Relaxed structures from a DFT study of O at the asymmetric 52.2° grain boundary (3 -4 0)/(2 -11 10) (Σ75) in bcc Mo

They can include metastable forms and reference structures, such as a clean host or a free molecule. Learned potentials proposed many of the starting structures, and made any amorphous part.

A form of the boundary (Mo294O16), relaxed in r2SCAN:
310
Lattice="9.4523 0 0.0084 -3.1508 15.7539 0.002 3.1257 -0.8206 31.8863" pbc="T T T"
Mo -1.575 7.877 0
Mo 1.576 7.875 0.007
Mo 0.015 5.671 0.319
Mo 3.163 5.67 0.308
Mo 6.315 5.668 0.303
Mo 1.597 3.461 0.629
Mo 4.751 3.463 0.62
Mo 7.902 3.463 0.623
Mo 3.157 1.25 0.946
Mo 6.309 1.249 0.939
Mo 0.004 1.251 0.939
Mo -1.588 14.804 1.274
Mo 1.557 14.803 1.27
Mo 4.708 14.809 1.259
Mo -0.026 12.619 1.585
Mo 3.119 12.617 1.587
Mo 6.274 12.615 1.576
Mo -1.6 10.412 1.893
Mo 1.552 10.405 1.899
Mo 4.698 10.418 1.891
Mo 0.005 8.185 2.208
Mo 3.149 8.188 2.212
Mo 6.298 8.184 2.199
Mo 1.597 5.978 2.533
Mo 4.749 5.987 2.523
Mo 7.914 5.975 2.515
Mo 0.034 3.787 2.825
Mo 3.18 3.8 2.823
Mo 6.342 3.8 2.813
Mo 1.594 1.56 3.129
Mo 4.74 1.563 3.118
Mo 7.9 1.566 3.114
Mo -0.019 15.097 3.527
Mo 3.107 15.107 3.509
Mo 6.273 15.108 3.478
Mo 1.516 12.939 3.809
Mo 4.672 12.948 3.782
Mo -1.624 12.952 3.818
Mo -0.054 10.75 4.069
Mo 3.103 10.732 4.095
Mo 6.25 10.742 4.067
Mo 1.592 8.502 4.402
Mo 4.708 8.531 4.379
Mo 7.877 8.503 4.363
Mo 0.043 6.274 4.768
Mo 3.197 6.308 4.787
Mo 6.351 6.284 4.759
Mo 4.8 4.108 5.002
Mo 1.648 4.101 5.071
Mo 7.975 4.096 5.063
Mo 3.215 1.865 5.22
Mo 6.354 1.912 5.208
Mo 9.526 1.858 5.249
Mo 4.593 15.416 5.645
Mo 1.52 15.385 5.803
Mo -1.678 15.457 5.801
Mo 6.206 13.252 5.989
Mo -0.099 13.243 6.134
Mo 2.998 13.232 6.084
Mo 1.45 11.047 6.238
Mo 7.736 11.098 6.297
Mo 4.621 11.188 6.261
Mo 6.251 8.826 6.44
Mo -0.062 8.868 6.433
Mo 3.182 8.854 6.686
Mo 4.864 6.561 6.816
Mo 7.999 6.635 7.012
Mo 1.647 6.68 7.031
Mo 3.269 4.273 7.21
Mo 8.015 1.976 7.342
Mo 4.931 2.19 7.309
Mo 6.481 4.329 7.282
Mo 1.929 2 7.363
Mo 0.152 4.098 7.375
O 6.861 14.558 7.616
O 7.587 -0.042 7.728
O 4.846 0.222 7.916
O 4.836 8.284 7.921
O 0.094 5.947 8.241
Mo 1.242 9.045 8.546
Mo 7.904 9.475 8.58
Mo 5.238 10.263 8.584
Mo 2.713 11.202 8.574
Mo 0.041 11.82 8.592
Mo 6.863 12.464 8.596
O 5.338 5.523 8.696
O 2.744 5.895 8.721
Mo 4.188 13.273 8.689
Mo 1.533 14.037 8.748
O 7.243 7.489 9.015
Mo -1.067 14.804 8.99
Mo 8.975 -0.166 9.188
Mo 6.326 0.55 9.313
Mo 3.573 1.168 9.462
Mo 0.864 2.03 9.626
Mo 7.74 2.899 9.691
Mo 5.107 3.517 9.695
Mo 2.455 4.126 9.818
Mo 9.342 4.949 10.057
Mo 6.825 5.756 10.113
Mo 4.156 6.374 10.246
Mo 1.612 7.104 10.282
Mo 5.764 8.588 10.53
Mo 8.559 7.872 10.583
Mo 3.189 9.34 10.647
Mo 0.552 10.156 10.766
Mo 7.374 10.854 10.778
Mo 4.754 11.597 10.838
Mo 2.12 12.345 10.947
Mo -0.52 13.061 10.989
Mo 6.308 13.785 11.11
Mo 3.677 14.521 11.218
Mo 1.059 15.226 11.362
Mo 1.565 0.19 11.523
Mo 8.358 0.956 11.659
Mo 5.73 1.692 11.728
Mo 3.102 2.398 11.845
Mo 9.929 3.137 12.014
Mo 7.294 3.893 12.082
Mo 4.671 4.635 12.136
Mo 2.076 5.344 12.296
Mo 8.936 6.082 12.446
Mo 6.302 6.824 12.506
Mo 3.668 7.557 12.598
Mo 1.093 8.313 12.748
Mo 7.891 9.048 12.804
Mo 5.279 9.778 12.881
Mo 2.672 10.53 12.987
Mo 0.024 11.271 13.086
Mo 6.849 12.001 13.169
Mo 4.226 12.732 13.266
Mo 1.592 13.464 13.37
Mo -1.04 14.196 13.481
Mo 5.772 14.921 13.599
Mo 6.293 -0.098 13.719
Mo 3.668 0.636 13.835
Mo 1.037 1.363 13.959
Mo 7.848 2.096 14.068
Mo 5.226 2.831 14.171
Mo 2.616 3.571 14.275
Mo 9.43 4.298 14.397
Mo 6.8 5.04 14.487
Mo 4.187 5.784 14.587
Mo 1.577 6.521 14.706
Mo 8.401 7.266 14.802
Mo 5.775 8.009 14.898
Mo 3.173 8.746 15
Mo 0.543 9.49 15.093
Mo 7.361 10.229 15.198
Mo 4.745 10.965 15.293
Mo 2.124 11.696 15.393
Mo -0.509 12.429 15.501
Mo 6.315 13.161 15.605
Mo 3.69 13.889 15.716
Mo 1.06 14.618 15.823
Mo 1.577 -0.405 15.942
Mo 8.395 0.325 16.061
Mo 5.765 1.054 16.168
Mo 3.14 1.782 16.279
Mo 9.965 2.514 16.382
Mo 7.332 3.247 16.491
Mo 4.71 3.978 16.591
Mo 2.095 4.714 16.686
Mo 8.912 5.453 16.791
Mo 6.282 6.197 16.884
Mo 3.681 6.934 16.986
Mo 1.055 7.677 17.082
Mo 7.879 8.423 17.177
Mo 5.269 9.159 17.296
Mo 2.656 9.903 17.397
Mo 0.025 10.645 17.487
Mo 6.84 11.372 17.608
Mo 4.23 12.112 17.713
Mo 1.608 12.847 17.815
Mo -1.033 13.58 17.917
Mo 5.787 14.307 18.049
Mo 3.162 15.041 18.164
Mo 3.683 0.022 18.285
Mo 10.496 0.747 18.402
Mo 7.863 1.48 18.513
Mo 5.23 2.211 18.618
Mo 2.607 2.943 18.715
Mo 9.431 3.672 18.798
Mo 6.783 4.413 18.897
Mo 4.177 5.165 19.003
Mo 1.565 5.895 19.08
Mo 8.363 6.63 19.135
Mo 5.787 7.386 19.285
Mo 3.154 8.12 19.378
Mo 0.519 8.862 19.438
Mo 7.38 9.599 19.588
Mo 4.784 10.308 19.748
Mo 2.162 11.05 19.801
Mo -0.474 11.806 19.869
Mo 6.353 12.545 20.039
Mo 3.725 13.251 20.155
Mo 1.097 13.987 20.225
Mo 7.891 14.754 20.361
Mo 8.397 -0.282 20.522
Mo 5.778 0.422 20.666
Mo 3.148 1.158 20.773
Mo 9.976 1.882 20.895
Mo 7.336 2.598 20.937
Mo 4.702 3.346 21.046
Mo 2.081 4.089 21.106
Mo 8.903 4.787 21.118
Mo 6.266 5.603 21.237
Mo 0.896 7.071 21.3
Mo 3.692 6.355 21.354
Mo 7.844 7.839 21.602
Mo 5.3 8.569 21.637
Mo 2.63 9.187 21.771
Mo 0.113 9.994 21.827
Mo 7.001 10.817 22.065
Mo 4.348 11.426 22.189
Mo 1.715 12.044 22.193
Mo 8.592 12.913 22.258
Mo 5.883 13.775 22.422
Mo 3.129 14.393 22.571
Mo 0.48 15.11 22.696
Mo 10.523 0.139 22.894
O 2.213 7.454 22.869
Mo 7.923 0.906 23.136
Mo 5.268 1.67 23.195
O 6.712 9.048 23.163
O 4.118 9.421 23.187
Mo 2.592 2.48 23.288
Mo 9.415 3.123 23.291
Mo 6.743 3.741 23.31
Mo 4.217 4.68 23.3
Mo 1.551 5.468 23.304
Mo 8.213 5.898 23.338
O 9.361 8.996 23.643
O 4.619 6.66 23.963
O 4.61 14.721 23.968
O 1.868 14.985 24.156
O 2.595 0.385 24.267
Mo 9.304 10.845 24.509
Mo 7.527 12.943 24.521
Mo 1.441 12.967 24.542
Mo 2.975 10.614 24.601
Mo 4.525 12.753 24.575
Mo 6.187 10.67 24.674
Mo 1.456 8.308 24.872
Mo 7.809 8.263 24.853
Mo 4.592 8.382 25.067
Mo 6.273 6.089 25.197
Mo 3.204 6.117 25.443
Mo 9.518 6.075 25.451
Mo 1.719 3.845 25.586
Mo 4.834 3.755 25.623
Mo 8.005 3.896 25.645
Mo 9.554 1.7 25.749
Mo 6.458 1.711 25.8
Mo 3.25 1.691 25.895
Mo 11.134 -0.514 26.083
Mo 7.935 -0.442 26.081
Mo 4.862 -0.473 26.239
Mo -0.071 13.085 26.635
Mo 3.102 13.031 26.676
Mo 6.24 13.079 26.664
Mo 1.481 10.847 26.821
Mo 7.808 10.842 26.813
Mo 4.656 10.835 26.881
Mo 6.258 8.635 27.097
Mo 3.105 8.659 27.125
Mo 9.412 8.669 27.115
Mo 1.579 6.44 27.52
Mo 4.748 6.412 27.504
Mo 7.863 6.441 27.481
Mo 3.205 4.201 27.817
Mo 6.352 4.211 27.789
Mo 9.51 4.193 27.814
Mo 4.783 1.995 28.101
Mo 7.939 2.004 28.075
Mo 11.079 1.991 28.066
Mo 3.183 -0.165 28.406
Mo 6.349 -0.164 28.375
Mo 9.475 -0.154 28.357
Mo 1.555 13.377 28.77
Mo 4.716 13.38 28.766
Mo 7.862 13.383 28.754
Mo 3.114 11.143 29.071
Mo 6.275 11.143 29.061
Mo 9.421 11.156 29.058
Mo 1.541 8.968 29.369
Mo 4.707 8.956 29.361
Mo 7.858 8.965 29.35
Mo 3.157 6.759 29.685
Mo 6.307 6.755 29.672
Mo 9.45 6.758 29.675
Mo 4.757 4.526 29.992
Mo 7.904 4.538 29.985
Mo 11.056 4.531 29.991
Mo 3.181 2.328 30.307
Mo 6.337 2.326 30.297
Mo 9.481 2.324 30.298
Mo 4.748 0.134 30.625
Mo 7.898 0.14 30.614
Mo 11.044 0.139 30.609
Mo 3.147 13.694 30.945
Mo 6.299 13.693 30.938
Mo 9.452 13.692 30.945
Mo 1.553 11.481 31.26
Mo 4.705 11.48 31.264
Mo 7.859 11.482 31.254
Mo 3.14 9.275 31.581
Mo 6.292 9.273 31.576
Mo 9.44 9.272 31.565
Mo 7.88 7.068 31.877

A form of the boundary (Mo294O16), relaxed in r2SCAN:
310
Lattice="9.4523 0 0.0028 -3.1508 15.7539 -0.0181 3.4801 -0.3411 31.9652" pbc="T T T"
Mo 4.736 7.843 -0.005
Mo 1.575 7.876 0.004
Mo 7.877 7.877 0.003
Mo 0.01 5.678 0.327
Mo 3.159 5.675 0.325
Mo 6.31 5.677 0.328
Mo 1.588 3.473 0.643
Mo 4.74 3.472 0.645
Mo 7.889 3.475 0.647
Mo 0.007 1.255 0.944
Mo 3.155 1.258 0.947
Mo 6.306 1.257 0.948
Mo -1.583 14.801 1.25
Mo 1.568 14.808 1.253
Mo 4.716 14.811 1.252
Mo -0.018 12.609 1.556
Mo 3.132 12.613 1.561
Mo 6.282 12.605 1.561
Mo -1.593 10.397 1.881
Mo 1.56 10.401 1.876
Mo 4.709 10.396 1.879
Mo -0.002 8.185 2.215
Mo 3.149 8.182 2.217
Mo 6.298 8.184 2.215
Mo 1.586 5.979 2.556
Mo 4.74 5.982 2.552
Mo 7.891 5.987 2.55
Mo 0.024 3.798 2.847
Mo 3.17 3.796 2.846
Mo 6.323 3.806 2.847
Mo 1.584 1.561 3.123
Mo 4.74 1.576 3.127
Mo 7.891 1.576 3.132
Mo -0.006 15.111 3.468
Mo 3.137 15.112 3.485
Mo 6.282 15.1 3.465
Mo -1.602 12.929 3.746
Mo 1.548 12.936 3.756
Mo 4.694 12.925 3.753
Mo -0.029 10.749 4.072
Mo 3.119 10.744 4.071
Mo 6.268 10.734 4.076
Mo 1.569 8.52 4.398
Mo 4.711 8.506 4.401
Mo 7.864 8.511 4.406
Mo 0.034 6.297 4.778
Mo 3.173 6.283 4.792
Mo 6.321 6.293 4.799
Mo 1.625 4.074 5.117
Mo 4.768 4.118 5.086
Mo 7.936 4.125 5.086
Mo 3.189 1.843 5.242
Mo 9.483 1.849 5.229
Mo 6.35 1.888 5.226
Mo -1.641 15.347 5.711
Mo 1.544 15.42 5.719
Mo 4.679 15.383 5.692
Mo 6.225 13.226 5.982
Mo -0.04 13.269 5.976
Mo 3.086 13.256 6.003
Mo 7.814 11.119 6.243
Mo 1.518 11.128 6.258
Mo 4.654 11.116 6.267
Mo -0.023 8.922 6.511
Mo 3.105 8.89 6.54
Mo 6.222 8.858 6.519
Mo 1.668 6.717 7.009
Mo 7.965 6.678 7.001
Mo 4.729 6.652 7.06
Mo 1.704 1.806 7.347
Mo 4.886 2.077 7.326
Mo 0.099 4.14 7.329
Mo 3.232 4.117 7.313
Mo 6.433 4.281 7.295
Mo 7.955 2.049 7.383
O 7.738 -0.037 7.784
O -1.797 15.616 7.837
O 4.803 0.099 8.065
O 0.154 5.963 8.184
Mo -1.803 13.623 8.22
Mo 1.641 13.722 8.215
O 3.083 5.936 8.396
Mo 3.042 11.424 8.505
Mo 6.2 11.425 8.484
Mo -0.03 11.662 8.498
Mo 4.574 13.615 8.467
Mo 1.459 9.197 8.591
Mo 4.65 9.162 8.565
Mo 7.843 9.328 8.562
O 5.57 5.591 8.741
O 7.629 7.341 8.972
Mo 9.174 0.181 9.271
Mo 6.418 0.611 9.322
Mo 3.608 1.467 9.461
Mo 1.058 2.485 9.667
Mo 7.877 3.079 9.727
Mo 5.246 3.665 9.763
Mo 2.691 4.487 9.992
Mo 0.118 5.205 10.097
O -0.14 15.318 10.094
Mo 6.98 5.884 10.208
Mo 4.355 6.679 10.154
Mo 1.777 7.371 10.44
Mo 8.71 8.032 10.629
Mo 5.977 8.849 10.693
Mo 3.299 9.567 10.769
Mo 0.685 10.336 10.776
Mo 7.56 11.08 10.82
Mo 4.869 11.766 10.843
Mo 2.252 12.536 10.868
Mo -0.374 13.307 10.924
Mo 6.437 13.965 11.032
Mo 3.845 14.701 11.223
Mo 1.723 0.427 11.503
Mo 1.307 15.461 11.522
Mo 8.54 1.159 11.645
Mo 5.894 1.884 11.749
Mo 3.275 2.646 11.919
Mo 0.658 3.358 12.073
Mo 7.473 4.087 12.129
Mo 4.862 4.841 12.22
Mo 2.26 5.582 12.367
Mo 9.096 6.282 12.516
Mo 6.461 7.017 12.567
Mo 3.858 7.766 12.671
Mo 1.249 8.534 12.804
Mo 8.071 9.271 12.879
Mo 5.443 10.014 12.954
Mo 2.805 10.765 13.034
Mo 0.18 11.506 13.089
Mo 7.003 12.235 13.174
Mo 4.376 12.954 13.263
Mo 1.754 13.673 13.384
Mo -0.89 14.406 13.487
Mo 5.947 15.134 13.596
Mo 6.492 0.122 13.78
Mo 3.831 0.842 13.872
Mo 1.195 1.568 13.997
Mo 8.019 2.303 14.115
Mo 5.398 3.042 14.223
Mo 2.785 3.776 14.337
Mo 9.609 4.505 14.454
Mo 6.975 5.245 14.545
Mo 4.357 5.99 14.647
Mo 1.743 6.735 14.753
Mo 8.564 7.477 14.851
Mo 5.947 8.23 14.944
Mo 3.337 8.968 15.043
Mo 0.705 9.713 15.137
Mo 7.53 10.46 15.22
Mo 4.908 11.192 15.32
Mo 2.283 11.921 15.421
Mo -0.35 12.658 15.515
Mo 6.48 13.385 15.619
Mo 3.858 14.114 15.742
Mo 1.219 14.832 15.85
Mo -1.406 15.566 15.964
Mo 8.572 0.546 16.114
Mo 5.933 1.264 16.222
Mo 3.311 1.993 16.345
Mo 10.141 2.72 16.449
Mo 7.508 3.457 16.542
Mo 4.883 4.186 16.644
Mo 2.261 4.917 16.744
Mo 9.086 5.665 16.827
Mo 6.454 6.41 16.921
Mo 3.844 7.148 17.019
Mo 1.227 7.901 17.112
Mo 8.048 8.643 17.21
Mo 5.434 9.388 17.317
Mo 2.816 10.133 17.418
Mo 0.182 10.873 17.51
Mo 7.006 11.602 17.627
Mo 4.393 12.336 17.74
Mo 1.772 13.075 17.849
Mo 8.596 13.81 17.967
Mo 5.96 14.536 18.092
Mo 3.299 15.256 18.184
Mo 3.844 0.244 18.368
Mo 10.681 0.972 18.477
Mo 8.037 1.705 18.579
Mo 5.415 2.424 18.701
Mo 2.788 3.143 18.79
Mo 9.611 3.872 18.874
Mo 6.986 4.613 18.93
Mo 4.348 5.363 19.01
Mo 1.72 6.107 19.085
Mo 8.542 6.844 19.159
Mo 5.933 7.612 19.293
Mo 3.33 8.361 19.396
Mo 0.695 9.095 19.448
Mo 7.531 9.796 19.597
Mo 4.929 10.537 19.743
Mo 2.318 11.291 19.834
Mo 9.133 12.02 19.891
Mo 6.516 12.732 20.044
Mo 3.897 13.494 20.215
Mo 1.251 14.219 20.319
Mo 8.484 -0.083 20.442
Mo 8.068 14.951 20.461
Mo 5.946 0.677 20.741
Mo 3.354 1.413 20.932
Mo 10.165 2.07 21.04
Mo 7.539 2.842 21.095
Mo 4.922 3.612 21.121
Mo 2.231 4.298 21.143
Mo 9.106 5.042 21.188
Mo 6.492 5.81 21.194
Mo 3.814 6.529 21.271
Mo 1.081 7.345 21.335
Mo 8.014 8.007 21.523
Mo 5.436 8.699 21.81
Mo 2.811 9.493 21.756
O 9.931 0.06 21.87
Mo 9.673 10.173 21.867
Mo 7.1 10.891 21.971
Mo 4.545 11.713 22.201
Mo 1.914 12.299 22.237
Mo 8.733 12.893 22.297
Mo 6.183 13.911 22.503
Mo 3.372 14.767 22.642
Mo 0.617 15.197 22.693
O 2.162 8.037 22.992
O 4.221 9.787 23.223
Mo 1.948 6.05 23.402
Mo 5.141 6.216 23.398
Mo 8.331 6.181 23.372
Mo 5.217 1.763 23.497
Mo 9.821 3.716 23.466
Mo 3.591 3.953 23.48
Mo 6.749 3.953 23.458
O 6.708 9.442 23.568
Mo 8.15 1.656 23.748
Mo 11.594 1.755 23.744
O 9.637 9.414 23.78
O 4.988 15.279 23.898
O 11.588 -0.238 24.126
O 2.053 15.415 24.18
Mo 9.692 11.238 24.635
Mo 1.836 13.329 24.581
Mo 4.905 13.301 24.638
Mo 8.087 13.572 24.617
Mo 3.358 11.097 24.668
Mo 6.559 11.261 24.651
Mo 5.062 8.725 24.904
Mo 1.826 8.7 24.963
Mo 8.123 8.661 24.955
Mo 3.569 6.52 25.444
Mo 6.686 6.488 25.424
Mo 9.814 6.456 25.453
Mo 8.273 4.25 25.706
Mo 1.977 4.259 25.721
Mo 5.137 4.262 25.696
Mo 6.705 2.122 25.96
Mo 9.831 2.109 25.988
Mo 3.566 2.152 25.982
Mo 8.247 -0.042 26.245
Mo 5.112 -0.005 26.272
Mo 11.432 0.031 26.253
Mo 0.308 13.529 26.735
Mo 3.441 13.49 26.738
Mo 6.602 13.535 26.722
Mo 8.166 11.304 26.846
Mo 1.855 11.253 26.878
Mo 5.023 11.26 26.877
Mo 3.47 9.085 27.165
Mo 6.618 9.095 27.172
Mo 9.757 9.081 27.186
Mo 1.927 6.867 27.558
Mo 5.08 6.871 27.563
Mo 8.222 6.858 27.566
Mo 3.523 4.644 27.888
Mo 6.672 4.634 27.893
Mo 9.82 4.629 27.892
Mo 8.243 2.442 28.208
Mo 11.393 2.449 28.218
Mo 5.097 2.453 28.211
Mo 3.509 0.278 28.499
Mo 6.654 0.266 28.478
Mo 9.797 0.267 28.495
Mo 1.9 13.802 28.831
Mo 5.051 13.802 28.837
Mo 8.207 13.817 28.84
Mo 3.468 11.572 29.117
Mo 6.621 11.582 29.118
Mo 9.767 11.58 29.117
Mo 1.9 9.391 29.413
Mo 5.051 9.396 29.412
Mo 8.205 9.399 29.407
Mo 3.493 7.194 29.749
Mo 6.642 7.196 29.746
Mo 9.793 7.193 29.749
Mo 5.082 4.982 30.085
Mo 8.231 4.977 30.087
Mo 11.384 4.981 30.083
Mo 3.509 2.773 30.403
Mo 6.659 2.765 30.403
Mo 9.809 2.769 30.408
Mo 5.075 0.567 30.712
Mo 8.223 0.57 30.711
Mo 11.374 0.577 30.714
Mo 3.485 14.121 31.015
Mo 6.636 14.12 31.017
Mo 9.784 14.123 31.02
Mo 1.902 11.903 31.316
Mo 5.051 11.906 31.319
Mo 8.203 11.905 31.321
Mo 3.481 9.701 31.636
Mo 6.632 9.703 31.639
Mo 9.781 9.7 31.637
